Relaxed crystal structures

SrMgSbCl (R-3m), relaxed in r2SCAN+rVV10:
{"group": "R-3m", "cell": {"a": 4.729, "c": 36.271}, "sites": [["Sr", "6c", 0, 0, 0.3915], ["Mg", "6c", 0, 0, 0.1942], ["Sb", "6c", 0, 0, 0.1144], ["Cl", "6c", 0, 0, 0.3055]]}

SrMgSbBr (R-3m), relaxed in r2SCAN+rVV10:
{"group": "R-3m", "cell": {"a": 4.716, "c": 39.53}, "sites": [["Sr", "6c", 0, 0, 0.4005], ["Mg", "6c", 0, 0, 0.1919], ["Sb", "6c", 0, 0, 0.1187], ["Br", "6c", 0, 0, 0.3013]]}

BaMgSbCl (R-3m), relaxed in r2SCAN+rVV10:
{"group": "R-3m", "cell": {"a": 4.856, "c": 37.829}, "sites": [["Ba", "6c", 0, 0, 0.3929], ["Mg", "6c", 0, 0, 0.1934], ["Sb", "6c", 0, 0, 0.1171], ["Cl", "6c", 0, 0, 0.3062]]}

CaMgSbCl (R-3m), relaxed in r2SCAN+rVV10:
{"group": "R-3m", "cell": {"a": 4.621, "c": 34.898}, "sites": [["Ca", "6c", 0, 0, 0.39], ["Mg", "6c", 0, 0, 0.1948], ["Sb", "6c", 0, 0, 0.1116], ["Cl", "6c", 0, 0, 0.3052]]}

SrMgSbF (R-3m), relaxed in r2SCAN+rVV10:
{"group": "R-3m", "cell": {"a": 4.551, "c": 33.466}, "sites": [["Sr", "6c", 0, 0, 0.3806], ["Mg", "6c", 0, 0, 0.1961], ["Sb", "6c", 0, 0, 0.109], ["F", "6c", 0, 0, 0.3093]]}

SrMgSbCl (P4/nmm), relaxed in r2SCAN+rVV10:
{"group": "P4/nmm", "origin": 2, "cell": {"a": 4.665, "c": 10.185}, "sites": [["Cl", "2a", 0.75, 0.25, 0], ["Mg", "2b", 0.75, 0.25, 0.5], ["Sr", "2c", 0.25, 0.25, 0.1734], ["Sb", "2c", 0.25, 0.25, 0.668]]}

SrMgSbCl (P63mc), relaxed in r2SCAN+rVV10:
{"group": "P6_3mc", "cell": {"a": 4.678, "c": 13.065}, "sites": [["Sb", "2b", "1/3", "2/3", 0], ["Mg", "2a", 0, 0, 0.0606], ["Cl", "2a", 0, 0, 0.2497], ["Sr", "2b", "1/3", "2/3", 0.3478]]}

CaMgSbBr (P63mc), relaxed in r2SCAN+rVV10:
{"group": "P6_3mc", "cell": {"a": 4.517, "c": 14.007}, "sites": [["Sb", "2b", "1/3", "2/3", 0], ["Mg", "2a", 0, 0, 0.0695], ["Br", "2a", 0, 0, 0.2586], ["Ca", "2b", "1/3", "2/3", 0.3742]]}
